Relaxed surfaces of Rb2Ba4Nb11O22 (I4/mmm)

Miller indices refer to the conventional cell with roughly a = 4.1 Å, c = 63.5 Å. A slab's termination, or an adsorbate's site, needn't be the most stable one. Unless it was free, the lattice is the bulk crystal's, which may come from another functional.

A (001) slab (4 Ba, 11 Nb, 22 O and 2 Rb atoms), relaxed in r2SCAN:
39
Lattice="4.1525 0 0 0 4.1525 0 0 0 44.9418" pbc="T T F"
Rb 0 0 7.962
O 2.076 2.076 8.204
Nb 2.076 2.076 10.011
O 2.076 0 10.218
O 0 2.076 10.218
Ba 0 0 12.108
O 2.076 2.076 12.24
O 2.076 0 14.216
O 0 2.076 14.216
Nb 2.076 2.076 14.202
Ba 0 0 16.247
O 2.076 2.076 16.177
O 2.076 0 18.23
O 0 2.076 18.23
Nb 2.076 2.076 18.352
Nb 2.076 0 20.328
Nb 0 2.076 20.328
O 0 0 20.415
O 2.076 0 22.471
O 0 2.076 22.471
Nb 2.076 2.076 22.471
O 0 0 24.527
Nb 2.076 0 24.613
Nb 0 2.076 24.613
Nb 2.076 2.076 26.59
O 2.076 0 26.712
O 0 2.076 26.712
Ba 0 0 28.695
O 2.076 2.076 28.765
O 2.076 0 30.725
O 0 2.076 30.725
Nb 2.076 2.076 30.74
O 2.076 2.076 32.702
Ba 0 0 32.833
O 2.076 0 34.724
O 0 2.076 34.724
Nb 2.076 2.076 34.931
O 2.076 2.076 36.738
Rb 0 0 36.98

A (101) slab (12 Ba, 33 Nb, 66 O and 6 Rb atoms), relaxed in r2SCAN with the first 42 atoms held:
117
Lattice="4.1525 0 0 -2.0762 31.8098 0 0 0 28.1825" pbc="T T F"
Rb 0 16.913 11.945
O 2.076 19.182 12.094
Ba 0 21.063 12.217
O 2.076 23.165 12.354
Ba 0 25.19 12.487
O 2.076 27.171 12.616
Nb 2.076 29.264 12.753
O 0 29.353 12.759
O 2.076 31.403 12.893
O 2.076 1.644 13.027
Nb 0 1.732 13.033
O 0 3.825 13.17
Ba 2.076 5.806 13.299
O 0 7.831 13.432
Ba 2.076 9.933 13.569
O 0 11.814 13.692
Rb 2.076 14.083 13.841
O 2.076 17.032 14.034
Nb 2.076 18.841 14.152
O 0 19.047 14.165
O 2.076 21.056 14.297
O 0 23.03 14.426
Nb 2.076 23.016 14.425
O 2.076 24.986 14.554
O 0 27.036 14.688
Nb 2.076 27.157 14.696
Nb 0 29.129 14.825
O 0 31.268 14.965
Nb 2.076 31.268 14.965
Nb 2.076 1.597 15.105
Nb 0 3.569 15.234
O 2.076 3.69 15.242
O 0 5.74 15.376
Nb 0 7.71 15.505
O 2.076 7.696 15.504
O 0 9.67 15.633
O 2.076 11.679 15.764
Nb 0 11.885 15.778
O 0 13.694 15.896
Rb 0 16.642 16.089
O 2.076 18.911 16.237
Ba 0 20.792 16.36
O 2.076 19.594 8.237
Ba 0 21.156 8.262
O 2.076 23.471 8.328
Ba 0 25.574 8.48
O 2.076 27.462 8.472
O 0 29.552 8.528
Nb 2.076 29.543 8.652
O 2.076 31.681 8.678
O 2.076 2.001 8.805
Nb 0 1.984 8.928
O 0 4.083 9.019
Ba 2.076 5.911 9.27
O 0 8.099 9.408
Ba 2.076 10.201 9.635
O 0 11.94 9.744
Rb 2.076 14.376 9.717
O 2.076 17.178 9.973
Nb 2.076 18.974 10.012
O 0 19.291 10.123
O 2.076 21.379 10.245
Nb 2.076 23.292 10.226
O 0 23.339 10.273
O 2.076 25.303 10.414
Nb 2.076 27.471 10.511
O 0 27.322 10.554
Nb 0 29.427 10.574
Nb 2.076 31.551 10.68
O 0 31.537 10.839
Nb 2.076 1.852 10.851
Nb 0 3.798 11.044
O 2.076 3.945 11.106
O 0 5.968 11.216
Nb 0 7.961 11.331
O 2.076 7.95 11.353
O 0 9.922 11.569
O 2.076 11.965 11.662
Nb 0 12.175 11.651
O 0 14.002 11.735
O 2.076 22.858 16.484
Ba 0 24.98 16.701
O 2.076 26.887 16.833
Nb 2.076 28.976 17.044
O 0 29.087 16.964
O 2.076 31.122 17.115
O 2.076 1.355 17.231
Nb 0 1.451 17.322
O 0 3.546 17.388
Ba 2.076 5.454 17.522
O 0 7.569 17.555
Ba 2.076 9.6 17.694
O 0 11.538 17.8
Rb 2.076 13.766 18.073
O 0 18.826 18.213
Nb 2.076 18.795 18.167
O 0 22.748 18.432
Nb 2.076 22.796 18.396
O 2.076 20.756 18.544
O 2.076 24.687 18.662
O 2.076 17.036 18.791
Nb 2.076 26.899 18.863
Nb 0 28.884 19
O 0 26.81 19.103
Nb 2.076 30.99 19.125
Nb 2.076 1.288 19.275
Nb 0 3.283 19.398
O 0 5.478 19.481
Nb 0 7.42 19.461
O 2.076 7.419 19.499
O 2.076 3.335 19.633
O 0 30.963 19.564
Nb 0 11.486 19.71
O 0 9.361 19.798
O 2.076 11.34 19.765
O 0 13.255 20.114
Rb 0 16.156 20.303

A (101) slab (12 Ba, 33 Nb, 66 O and 6 Rb atoms), relaxed in r2SCAN with the first 43 atoms held:
117
Lattice="4.1525 0 0 -2.0762 31.8098 0 0 0 28.1984" pbc="T T F"
Ba 0 21.063 11.824
O 2.076 23.165 11.961
Ba 0 25.19 12.094
O 2.076 27.171 12.223
Nb 2.076 29.264 12.36
O 0 29.353 12.366
O 2.076 31.403 12.5
O 2.076 1.644 12.634
Nb 0 1.732 12.64
O 0 3.825 12.777
Ba 2.076 5.806 12.906
O 0 7.831 13.039
Ba 2.076 9.933 13.176
O 0 11.814 13.299
Rb 2.076 14.083 13.448
O 2.076 17.032 13.641
Nb 2.076 18.841 13.759
O 0 19.047 13.772
O 2.076 21.056 13.904
O 0 23.03 14.033
Nb 2.076 23.016 14.032
O 2.076 24.986 14.161
O 0 27.036 14.295
Nb 2.076 27.157 14.303
Nb 0 29.129 14.432
O 0 31.268 14.572
Nb 2.076 31.268 14.572
Nb 2.076 1.597 14.712
Nb 0 3.569 14.841
O 2.076 3.69 14.849
O 0 5.74 14.983
Nb 0 7.71 15.112
O 2.076 7.696 15.111
O 0 9.67 15.24
O 2.076 11.679 15.371
Nb 0 11.885 15.385
O 0 13.694 15.503
Rb 0 16.642 15.696
O 2.076 18.911 15.844
Ba 0 20.792 15.967
O 2.076 22.894 16.105
Ba 0 24.919 16.237
O 2.076 26.9 16.367
Ba 0 25.765 8.029
O 2.076 27.5 8.054
O 0 29.565 8.143
Nb 2.076 29.582 8.268
O 2.076 31.689 8.289
O 2.076 2.006 8.414
Nb 0 1.997 8.538
O 0 4.089 8.627
Ba 2.076 5.918 8.88
O 0 8.106 9.017
Ba 2.076 10.208 9.243
O 0 11.951 9.348
Rb 2.076 14.388 9.342
O 2.076 17.388 9.445
O 0 19.342 9.746
O 2.076 21.341 9.705
Nb 2.076 19.145 9.806
O 2.076 25.219 9.756
O 0 23.36 9.918
Nb 2.076 23.213 10.004
Nb 2.076 27.479 10.1
O 0 27.316 10.152
Nb 0 29.432 10.193
Nb 2.076 31.561 10.299
O 0 31.54 10.449
Nb 2.076 1.856 10.46
Nb 0 3.803 10.654
O 2.076 3.949 10.714
O 0 5.971 10.822
Nb 0 7.967 10.939
O 2.076 7.957 10.962
O 0 9.935 11.174
O 2.076 11.983 11.267
Nb 0 12.18 11.259
O 0 14.017 11.326
Rb 0 16.898 11.543
O 2.076 19.183 11.724
Nb 2.076 28.989 16.617
O 0 29.101 16.559
O 2.076 31.129 16.721
O 2.076 1.355 16.837
Nb 0 1.45 16.927
O 0 3.542 16.997
Ba 2.076 5.449 17.132
O 0 7.564 17.161
Ba 2.076 9.603 17.302
O 0 11.519 17.407
Rb 2.076 13.847 17.691
O 2.076 16.753 17.827
Nb 2.076 18.606 17.932
O 0 18.777 17.886
O 2.076 20.79 17.907
O 0 22.737 18.095
O 2.076 24.781 18.177
Nb 2.076 22.823 18.276
Nb 2.076 26.869 18.39
O 0 26.807 18.61
Nb 0 28.882 18.583
Nb 2.076 30.99 18.735
Nb 2.076 1.278 18.878
Nb 0 3.276 19.006
O 0 5.464 19.082
Nb 0 7.414 19.066
O 2.076 7.4 19.1
O 2.076 3.324 19.241
O 0 30.956 19.172
Nb 0 11.485 19.317
O 0 9.33 19.421
O 2.076 11.314 19.37
O 0 13.223 19.744
Rb 0 16.477 19.85
O 2.076 18.766 19.818
Ba 0 20.649 19.936
O 2.076 22.402 20.048

A (118) slab (16 Ba, 44 Nb, 88 O and 8 Rb atoms), relaxed in r2SCAN:
156
Lattice="5.8725 0 0 2.9363 33.8452 0 0 0 26.9151" pbc="T T F"
O 5.901 1.295 7.84
Nb 2.961 4.841 8.008
O 6.194 24.154 8.047
O 1.477 9.165 8.13
O 4.438 9.163 8.147
Ba 5.891 7.039 8.464
Nb 1.48 2.617 8.615
Nb 4.449 2.616 8.614
Nb 5.881 13.793 8.564
O 5.901 31.833 8.637
O 2.956 6.819 8.658
O 5.88 15.588 8.748
Rb 2.943 15.808 8.739
Ba 2.83 22.686 8.738
Nb 2.95 8.83 9.119
O 1.515 4.58 9.328
O 4.411 4.579 9.324
O 1.518 12.962 9.294
O 4.374 12.96 9.295
Nb 0.029 0.022 9.371
O 4.428 29.37 9.358
O 7.376 29.371 9.357
Rb 5.867 18.403 9.494
O 4.266 20.784 9.613
O 7.435 20.764 9.632
Nb 5.906 25.006 9.604
O 5.908 26.871 9.794
O 2.964 1.909 9.862
Ba 5.886 10.594 9.891
Ba 2.966 27.385 9.91
Nb 4.516 31.271 9.88
Nb 7.287 31.272 9.879
O 2.938 18.243 10.117
O 2.947 10.535 10.16
O 4.352 24.381 10.508
Nb 5.899 3.859 10.619
Nb 5.903 28.984 10.638
O 1.432 8.135 10.747
Nb 2.936 19.978 10.671
O 7.316 24.424 10.704
O 4.433 33.306 10.666
O 7.37 33.305 10.666
O 4.461 8.129 10.773
Nb 2.946 12.608 10.809
Nb 1.443 1.481 11.289
Nb 4.486 1.48 11.288
Ba 2.962 5.858 11.338
O 2.947 14.354 11.344
O 2.965 30.867 11.367
O 5.891 5.817 11.488
Ba 5.858 21.901 11.459
O 2.929 22.209 11.521
Rb 5.882 14.792 11.677
Nb 5.895 7.734 12.017
O 1.467 12.024 12.023
O 4.422 12.02 12.022
Nb 5.902 32.781 12.021
O 1.502 3.436 12.081
O 4.425 3.433 12.078
O 4.432 28.323 12.052
O 7.374 28.322 12.052
O 4.419 19.738 12.241
O 7.332 19.737 12.247
Nb 2.955 24.008 12.166
O 2.98 25.936 12.635
O 5.901 0.932 12.738
O 5.889 9.556 12.746
Ba 2.946 9.694 12.728
Rb 2.943 17.09 12.668
Nb 4.437 30.319 12.705
Nb 7.367 30.32 12.704
O 5.878 17.351 12.812
Ba 5.904 26.053 12.921
Nb 2.967 2.822 13.429
O 1.525 7.171 13.428
Nb 5.881 19.054 13.422
O 4.445 23.62 13.429
O 4.445 7.169 13.486
Nb 5.881 11.734 13.494
O 7.397 23.617 13.487
Nb 2.967 27.966 13.486
O 4.433 32.317 13.458
O 7.37 32.317 13.457
Ba 5.904 4.736 13.994
O 5.878 13.437 14.103
Nb 1.494 0.469 14.211
Nb 4.437 0.469 14.21
Rb 2.943 13.699 14.247
Ba 2.946 21.094 14.187
O 5.889 21.233 14.17
O 5.901 29.857 14.177
O 2.98 4.853 14.28
Nb 2.955 6.78 14.749
O 4.419 11.05 14.674
O 1.459 11.052 14.668
O 4.425 27.355 14.837
O 7.375 27.352 14.835
O 1.502 2.466 14.864
O 4.432 2.465 14.863
O 4.422 18.768 14.893
O 7.339 18.765 14.892
Nb 5.895 23.054 14.898
Nb 2.965 31.852 14.894
Rb 5.882 15.996 15.238
O 2.929 8.579 15.394
O 5.891 24.971 15.428
Ba 5.858 8.887 15.456
O 5.902 33.766 15.548
O 2.947 16.435 15.571
Ba 2.962 24.93 15.577
Nb 4.486 29.309 15.627
Nb 7.316 29.307 15.626
Nb 2.946 18.18 16.106
O 4.461 22.659 16.143
O 1.443 6.365 16.211
Nb 2.936 10.811 16.244
O 7.305 22.653 16.168
O 4.434 31.328 16.25
O 7.369 31.327 16.249
Nb 5.903 1.804 16.277
Nb 5.899 26.929 16.296
O 4.352 6.408 16.407
O 2.938 12.545 16.798
O 2.947 20.253 16.756
Ba 2.966 3.403 17.005
Ba 5.886 20.194 17.024
Nb 4.351 33.362 17.037
Nb 7.453 33.362 17.036
O 5.908 3.918 17.122
O 2.964 28.879 17.053
Nb 5.906 5.782 17.311
O 1.563 10.024 17.283
O 4.266 10.005 17.302
Rb 5.867 12.385 17.421
Nb 5.902 30.766 17.544
O 1.504 1.417 17.558
O 4.428 1.418 17.557
O 4.374 17.828 17.62
O 7.39 17.826 17.621
O 4.411 26.209 17.591
O 7.388 26.209 17.587
Nb 2.95 21.959 17.796
Ba 2.83 8.102 18.177
Rb 2.943 14.98 18.177
O 5.88 15.201 18.168
O 2.956 23.969 18.257
Nb 4.449 28.173 18.301
Nb 7.352 28.171 18.3
O 2.965 32.8 18.278
Nb 5.881 16.995 18.351
Ba 5.891 23.75 18.451
O 4.438 21.626 18.768
O 7.349 21.623 18.786
O 6.194 6.634 18.868
Nb 2.961 25.948 18.907
O 5.901 29.493 19.075

A (116) slab (16 Ba, 44 Nb, 88 O and 8 Rb atoms), relaxed in r2SCAN:
156
Lattice="5.8725 0 0 0 32.9415 0 0 0 27.2173" pbc="T T F"
O 3.283 7.874 7.544
O 5.839 1.477 7.699
O 2.914 19.338 7.737
Rb 5.867 18.287 8.163
Ba 5.715 6.603 8.282
Nb 5.841 29.368 8.353
Nb 1.437 2.635 8.666
Nb 4.361 2.617 8.668
O 1.515 13.166 8.809
O 4.366 13.178 8.81
O 1.445 24.617 8.753
O 4.392 24.615 8.764
O 2.904 31.091 8.824
O 4.43 4.547 9.037
O 1.309 4.559 8.991
Nb 2.944 8.799 9.064
O 2.947 10.635 9.156
Ba 0 11.255 9.219
Nb 2.924 20.379 9.206
O 2.921 22.254 9.175
Nb 5.839 0.225 9.356
Ba 5.854 22.598 9.38
O 1.4 28.568 9.48
O 4.41 28.568 9.48
Nb 2.913 24.426 9.8
O 2.897 2.024 9.899
Nb 2.942 13.046 9.931
O 1.419 8.16 10.06
Nb 1.47 30.607 10.062
Nb 4.337 30.606 10.061
O 4.346 8.218 10.213
O 1.441 19.981 10.291
O 4.416 19.98 10.281
Ba 5.847 26.295 10.302
Rb 0.004 14.882 10.388
Nb 5.832 3.966 10.504
O 2.911 26.154 10.605
O 1.422 32.609 10.739
O 4.384 32.607 10.741
O 2.937 14.67 10.785
O 5.829 6.025 11.05
O 5.866 17.722 11.024
Nb 2.906 28.297 10.963
Ba 2.891 5.834 11.116
Rb 2.93 17.35 11.16
Nb 1.395 1.697 11.348
Nb 4.406 1.695 11.348
O 1.427 12.082 11.377
O 4.438 12.076 11.371
O 1.44 23.735 11.38
O 4.397 23.735 11.394
O 5.839 30.267 11.597
Nb 5.861 7.899 11.655
Nb 5.864 19.408 11.735
O 1.435 3.701 12.013
O 4.366 3.696 12.011
O 0.008 9.753 12.152
Ba 2.931 10.028 12.242
Nb 2.902 32.228 12.195
O 5.858 21.5 12.259
Ba 2.928 21.534 12.351
O 1.437 27.753 12.362
O 4.374 27.753 12.362
Nb 5.868 12.014 12.713
O 5.838 1.213 12.791
Nb 5.86 23.465 12.76
Nb 1.435 29.751 12.948
Nb 4.372 29.751 12.949
O 1.485 7.492 13.013
O 4.398 7.491 13.048
O 1.454 19.208 13.106
O 4.398 19.201 13.1
O 5.854 25.356 13.239
Ba 2.91 25.47 13.249
O 5.864 13.739 13.255
Nb 2.904 3.125 13.408
Rb 2.929 14.024 13.422
O 1.434 31.764 13.609
O 4.37 31.764 13.609
Rb 5.866 16.562 13.796
Nb 5.841 27.461 13.809
Ba 5.846 5.116 13.968
O 2.917 5.23 13.978
O 2.927 16.847 13.962
O 1.462 11.385 14.117
O 4.391 11.378 14.111
O 1.462 23.095 14.169
O 4.421 23.094 14.204
Nb 1.435 0.835 14.268
Nb 4.371 0.835 14.269
O 2.902 29.373 14.426
Nb 2.924 7.121 14.458
Nb 2.932 18.572 14.504
O 1.438 2.833 14.856
O 4.373 2.833 14.855
Ba 5.864 9.052 14.866
O 2.921 9.086 14.958
Ba 5.867 20.558 14.976
Nb 5.838 31.299 15.023
O 2.944 20.833 15.065
O 1.429 26.89 15.206
O 4.371 26.885 15.205
Nb 2.927 11.179 15.482
O 2.903 0.319 15.62
Nb 2.924 22.687 15.562
O 1.461 6.851 15.823
O 4.376 6.851 15.838
O 1.502 18.51 15.847
O 4.363 18.504 15.841
Nb 1.47 28.891 15.869
Nb 4.331 28.889 15.869
Rb 5.867 13.236 16.057
Ba 5.827 24.752 16.102
O 2.93 12.864 16.193
O 2.892 24.561 16.168
Nb 5.842 2.289 16.254
O 0.001 15.916 16.432
O 1.448 30.92 16.477
O 4.359 30.919 16.478
O 5.847 4.432 16.612
Nb 2.896 26.62 16.713
Rb 2.941 15.704 16.829
Ba 2.91 4.291 16.916
O 1.48 10.606 16.937
O 4.378 10.605 16.927
O 1.409 22.368 17.005
O 4.356 22.426 17.157
Nb 1.4 32.921 17.156
Nb 4.406 32.921 17.155
Nb 0.005 17.54 17.286
O 5.833 28.562 17.318
Nb 5.849 6.16 17.417
O 1.474 2.018 17.737
O 4.337 2.018 17.737
Ba 2.918 7.988 17.837
Nb 2.903 30.361 17.862
O 5.857 8.332 18.042
Nb 5.861 10.207 18.012
Ba 2.937 19.331 17.998
O 0.011 19.951 18.061
Nb 0.008 21.787 18.153
O 1.494 26.039 18.18
O 4.245 26.027 18.227
O 1.43 17.408 18.408
O 4.452 17.42 18.409
O 5.84 32.437 18.393
O 1.455 5.971 18.453
O 4.381 5.969 18.465
Nb 1.425 27.969 18.55
Nb 4.373 27.951 18.552
Nb 2.905 1.218 18.864
Ba 2.779 23.983 18.936
Rb 2.93 12.299 19.054
O 5.85 11.248 19.48
O 2.902 29.109 19.518
O 0.347 22.712 19.674

A (114) slab (16 Ba, 44 Nb, 88 O and 8 Rb atoms), relaxed in r2SCAN:
156
Lattice="5.8725 0 0 2.9363 32.2806 0 0 0 27.5705" pbc="T T F"
O 3.28 9.407 7.615
O 2.947 31.336 7.623
O 2.949 24.197 7.992
Nb 1.479 0.337 8.416
Nb 4.414 0.337 8.417
Nb 2.95 22.364 8.392
Ba 5.752 8.15 8.512
Ba 5.885 24.146 8.524
O 1.412 2.224 8.665
O 4.48 2.224 8.666
Rb 2.959 15.395 8.729
O 2.979 12.259 8.765
Nb 2.948 26.355 8.798
O 4.461 17.622 8.977
O 7.322 17.613 8.993
Nb 2.988 10.459 9.052
Rb 5.912 12.748 9.101
O 5.884 27.996 9.103
O 4.463 21.8 9.319
O 7.31 21.803 9.322
Nb 2.947 30.242 9.379
O 1.381 6.283 9.684
O 4.478 6.278 9.706
O 5.883 32.134 9.704
O 5.878 15.318 9.909
Ba 2.946 4.005 10.04
O 1.403 9.922 9.956
Nb 5.883 17.163 9.994
Nb 5.882 1.903 10.132
O 4.409 25.658 10.089
O 7.359 25.658 10.089
O 4.447 9.991 10.153
Ba 2.951 19.2 10.24
Nb 4.442 27.757 10.412
Nb 7.323 27.758 10.411
O 5.888 19.563 10.638
O 5.881 3.966 10.68
O 4.415 29.834 10.809
O 7.351 29.834 10.809
Nb 5.889 5.878 10.902
Nb 5.886 21.407 10.912
O 5.884 23.454 11.133
Nb 4.355 31.952 11.14
Nb 7.411 31.951 11.14
Ba 2.938 7.791 11.397
O 5.883 7.926 11.375
Ba 2.947 23.598 11.412
O 1.495 1.721 11.604
O 4.398 1.721 11.604
Nb 5.883 25.585 11.616
Nb 5.903 9.966 11.81
O 5.944 11.805 11.775
O 4.399 17.237 11.772
O 7.364 17.223 11.793
O 2.947 27.594 11.984
Rb 2.981 12.234 12.058
O 4.423 21.292 12.279
O 7.344 21.291 12.281
Nb 5.883 29.622 12.32
O 1.484 5.665 12.465
O 4.412 5.663 12.476
Rb 5.898 14.697 12.585
O 2.947 31.618 12.662
O 2.957 14.98 12.816
Nb 2.954 16.797 12.894
Nb 2.947 1.344 13.021
O 1.527 9.659 12.958
O 4.47 9.68 13.016
O 4.422 25.203 13.069
O 7.344 25.203 13.07
Ba 5.884 3.402 13.402
Ba 5.887 18.949 13.355
O 2.952 19.04 13.415
Nb 4.409 27.267 13.408
Nb 7.357 27.268 13.407
O 2.946 3.462 13.498
Nb 2.951 20.993 13.725
Nb 2.951 5.412 13.845
O 4.415 29.343 13.785
O 7.351 29.343 13.785
O 2.946 22.943 14.072
O 2.952 7.365 14.156
Ba 5.887 7.456 14.216
Ba 5.884 23.003 14.169
Nb 4.421 31.418 14.163
Nb 7.346 31.418 14.163
O 1.472 1.201 14.501
O 4.422 1.202 14.501
Nb 2.947 25.06 14.55
O 1.527 16.745 14.613
O 4.47 16.724 14.555
Nb 2.954 9.608 14.677
O 2.957 11.425 14.755
O 5.883 27.067 14.909
Rb 5.898 11.708 14.985
O 4.412 20.742 15.094
O 7.357 20.74 15.106
O 1.472 5.113 15.289
O 4.423 5.113 15.292
Nb 2.947 29.063 15.251
Rb 2.981 14.17 15.512
O 5.883 31.091 15.587
O 1.492 9.182 15.778
O 4.399 9.167 15.799
O 5.944 14.6 15.796
Nb 5.903 16.439 15.76
Nb 5.883 0.819 15.954
O 4.398 24.684 15.966
O 7.368 24.684 15.966
Ba 2.947 2.807 16.158
O 5.883 18.479 16.195
Ba 2.938 18.614 16.174
O 5.884 2.95 16.438
Nb 4.475 26.734 16.43
Nb 7.291 26.734 16.431
Nb 5.886 4.998 16.658
Nb 5.889 20.527 16.669
O 4.415 28.851 16.762
O 7.351 28.851 16.762
O 5.888 6.842 16.933
O 5.881 22.439 16.89
Nb 4.387 30.928 17.16
Nb 7.378 30.928 17.159
Ba 2.951 7.205 17.331
O 4.447 16.414 17.418
Nb 5.882 24.502 17.438
O 1.486 0.747 17.481
O 4.409 0.747 17.481
Ba 2.946 22.4 17.53
Nb 5.883 9.242 17.576
O 7.275 16.483 17.615
O 5.878 11.087 17.662
O 4.478 20.127 17.864
O 7.254 20.122 17.887
O 2.947 26.551 17.866
O 1.437 4.602 18.248
Nb 5.883 28.443 18.191
O 4.463 4.605 18.251
Rb 5.912 13.656 18.47
Nb 2.988 15.945 18.518
O 2.947 30.689 18.467
O 1.449 8.792 18.577
O 4.461 8.783 18.594
Nb 2.948 0.05 18.773
Rb 2.959 11.009 18.842
O 2.979 14.146 18.805
O 4.48 24.181 18.904
O 7.284 24.181 18.905
Ba 5.885 2.259 19.046
Ba 5.752 18.255 19.059
Nb 2.95 4.041 19.178
Nb 4.414 26.068 19.154
Nb 7.352 26.067 19.154
O 2.949 2.208 19.579
O 5.883 27.349 19.947
O 3.28 16.998 19.955
